Relaxed structures: P63/mmc Mg(0001) on Fm-3m Co2MnSn(111)

7 cells of Mg(0001) on 4 of Co2MnSn(111), with [41-50] along [10-1]; the film is strained by +1.0% and +1.0% in the plane and −0.3% along its normal. The learned potential PET-MAD placed the film on the substrate, for up to three pairs of terminations. DFT then relaxed up to 6 Å on each side of the interface, with the rest of the substrate held and the rest of the film rigid, and the same atoms of each slab alone.

The interface (Co32Mg35Mn16Sn16), relaxed in r2SCAN+rVV10:
99
Lattice="8.394 0 0 -4.197 7.2694 0 0 0 38.4" pbc="T T F"
Sn 2.099 1.212 6.752
Sn 6.295 1.212 6.752
Sn 0 4.846 6.752
Sn 4.197 4.846 6.752
Co 0 2.423 7.608
Co 4.197 2.423 7.608
Co -2.099 6.058 7.608
Co 2.098 6.058 7.608
Mn 0 0 8.465
Mn 4.197 0 8.465
Mn -2.099 3.635 8.465
Mn 2.099 3.635 8.465
Co 2.099 1.212 9.322
Co 6.295 1.212 9.322
Co 0 4.846 9.322
Co 4.197 4.846 9.322
Sn 0 2.423 10.178
Sn 4.197 2.423 10.178
Sn -2.099 6.058 10.178
Sn 2.098 6.058 10.178
Co 0 0 11.035
Co 4.197 0 11.035
Co -2.099 3.635 11.035
Co 2.099 3.635 11.035
Mn 2.099 1.212 11.892
Mn 6.295 1.212 11.892
Mn 0 4.846 11.892
Mn 4.197 4.846 11.892
Co 0 2.423 12.749
Co 4.197 2.423 12.749
Co -2.099 6.058 12.749
Co 2.098 6.058 12.749
Sn 0 0 13.605
Sn 4.197 0 13.605
Sn -2.099 3.635 13.605
Sn 2.099 3.635 13.605
Co 2.091 1.216 14.479
Co 6.293 1.216 14.482
Co -0.005 4.846 14.48
Co 4.193 4.849 14.455
Mn -0.005 2.427 15.309
Mn 4.192 2.418 15.321
Mn -2.097 6.065 15.321
Mn 2.085 6.065 15.321
Co 4.191 0.004 16.192
Co 8.387 0.005 16.181
Co 2.094 3.639 16.182
Co 6.289 3.639 16.183
Sn 2.083 1.222 17.032
Sn 6.3 1.22 17.035
Sn -0.007 4.838 17.033
Sn 4.19 4.852 16.992
Co 4.192 2.417 17.947
Co -2.1 6.073 17.949
Co 2.077 6.065 17.952
Co -0.008 2.43 18.477
Mn 4.186 0.005 18.715
Mn 2.239 3.718 18.694
Mn 6.145 3.731 18.694
Mn 4.176 7.112 18.69
Co 1.794 1.371 19.584
Co 6.57 1.397 19.589
Co 0.011 4.521 19.585
Co 4.188 4.859 19.611
Mg 4.176 2.126 20.568
Mg -1.83 6.208 20.573
Mg 1.827 6.228 20.579
Mg -0.033 0.652 21.457
Mg -1.526 3.341 21.453
Mg 1.536 3.288 21.458
Mg 4.185 4.848 22.062
Mg 2.342 0.376 23.591
Mg 5.423 1.401 23.604
Mg 0.571 5.495 23.59
Mg -0.019 2.427 24.1
Mg 2.974 3.384 24.209
Mg -2.348 4.54 24.215
Mg 3.51 6.619 24.207
Mg 0.599 0.709 26.604
Mg 3.597 1.748 26.604
Mg 6.595 2.786 26.604
Mg 1.199 3.825 26.604
Mg 4.197 4.863 26.604
Mg -1.2 5.902 26.604
Mg 1.798 6.94 26.604
Mg 2.4 0.362 29.19
Mg 5.398 1.4 29.19
Mg 0.001 2.439 29.19
Mg 2.999 3.477 29.19
Mg -2.397 4.516 29.19
Mg 0.601 5.554 29.19
Mg 3.599 6.593 29.19
Mg 0.6 0.709 31.794
Mg 3.598 1.747 31.794
Mg 6.595 2.786 31.794
Mg 1.199 3.824 31.794
Mg 4.197 4.863 31.794
Mg -1.199 5.901 31.794
Mg 1.799 6.94 31.794

The strained slab of P63/mmc Mg(0001) alone (Mg35), relaxed in r2SCAN+rVV10:
35
Lattice="8.394 0 0 -4.197 7.2694 0 0 0 24" pbc="T T F"
Mg 0.606 0.681 6.788
Mg 3.604 1.72 6.788
Mg 6.602 2.758 6.788
Mg 1.206 3.797 6.788
Mg 4.203 4.835 6.788
Mg -1.193 5.873 6.789
Mg 1.805 6.912 6.788
Mg 2.385 0.339 9.431
Mg 5.383 1.377 9.431
Mg -0.013 2.416 9.431
Mg 2.985 3.454 9.431
Mg -2.411 4.493 9.431
Mg 0.587 5.531 9.431
Mg 3.585 6.57 9.431
Mg 0.599 0.686 11.998
Mg 3.596 1.724 11.998
Mg 6.594 2.763 11.998
Mg 1.198 3.801 11.998
Mg 4.196 4.84 11.998
Mg -1.2 5.878 11.998
Mg 1.798 6.917 11.998
Mg 2.399 0.338 14.584
Mg 5.397 1.377 14.584
Mg 0.001 2.415 14.584
Mg 2.999 3.454 14.584
Mg -2.397 4.492 14.584
Mg 0.6 5.531 14.584
Mg 3.598 6.569 14.584
Mg 0.599 0.685 17.188
Mg 3.597 1.724 17.188
Mg 6.595 2.762 17.188
Mg 1.199 3.801 17.188
Mg 4.197 4.839 17.188
Mg -1.2 5.878 17.188
Mg 1.798 6.916 17.188
